Relaxed structures: P63/mmc Ti2GaC(0001) on R-3m LiRhO2(0001)

2 cells of Ti2GaC(0001) on 2 of LiRhO2(0001), with [11-20] along [1-210]; the film is strained by −1.0% and −1.0% in the plane and +0.7% along its normal. The learned potential PET-MAD placed the film on the substrate, for up to three pairs of terminations. DFT then relaxed up to 6 Å on each side of the interface, with the rest of the substrate held and the rest of the film rigid, and the same atoms of each slab alone.

The interface (4 C, 4 Ga, 8 Li, 16 O, 8 Rh and 8 Ti atoms), relaxed in r2SCAN+rVV10:
48
Lattice="3.0343 0 0 0 5.2556 0 0 0 43.2" pbc="T T F"
Li 0 3.55 6.531
O 1.516 2.678 7.304
O 3.033 5.221 7.374
Rh 3.033 1.746 8.393
Rh 1.516 4.392 8.464
O 1.514 0.913 9.498
O 3.033 3.472 9.53
Li 1.521 2.633 10.742
Li 0.005 5.253 10.76
O 0 1.752 11.978
O 1.517 4.38 11.978
Rh 1.517 0.876 13.063
Rh 0 3.504 13.063
O 0 0 14.148
O 1.517 2.628 14.148
Li 0 1.752 15.392
Li 1.517 4.38 15.392
O 1.517 0.876 16.635
O 0 3.504 16.635
Rh 0 0 17.72
Rh 1.517 2.628 17.72
O 0 1.752 18.805
O 1.517 4.38 18.805
Li 1.351 0.845 19.733
Li 1.904 3.93 20.784
O 0.356 0.011 21.26
Rh 1.882 1.011 22.147
O 1.84 2.94 22.657
Rh 0.322 2.448 23.858
Li 1.78 4.692 24.036
O 1.821 1.989 25.314
O 0.273 4.644 25.372
Ti 1.791 0.231 26.592
Ti 0.273 2.899 26.596
C 1.786 1.999 27.868
C 0.268 4.622 27.892
Ti 0.267 1.123 28.95
Ti 1.784 3.747 28.961
Ga 1.782 0.246 31.164
Ga 0.265 2.874 31.164
Ti 0.267 1.123 33.329
Ti 1.784 3.751 33.329
C 1.785 2 34.477
C 0.268 4.628 34.477
Ti 1.785 0.247 35.64
Ti 0.268 2.875 35.64
Ga 0.27 1.121 37.779
Ga 1.787 3.749 37.779

The strained slab of P63/mmc Ti2GaC(0001) alone (4 C, 4 Ga and 8 Ti atoms), relaxed in r2SCAN+rVV10:
16
Lattice="3.0343 0 0 0 5.2556 0 0 0 25.6" pbc="T T F"
Ti 1.532 0.823 7.248
Ti 0.015 3.451 7.248
C 1.532 2.578 8.381
C 0.015 5.206 8.381
Ti 0.015 1.704 9.548
Ti 1.532 4.332 9.548
Ga 1.532 0.825 11.734
Ga 0.015 3.453 11.734
Ti 0.017 1.701 13.898
Ti 1.534 4.329 13.898
C 1.534 2.579 15.047
C 0.017 5.206 15.047
Ti 1.535 0.826 16.209
Ti 0.018 3.454 16.209
Ga 0.019 1.7 18.349
Ga 1.537 4.327 18.349
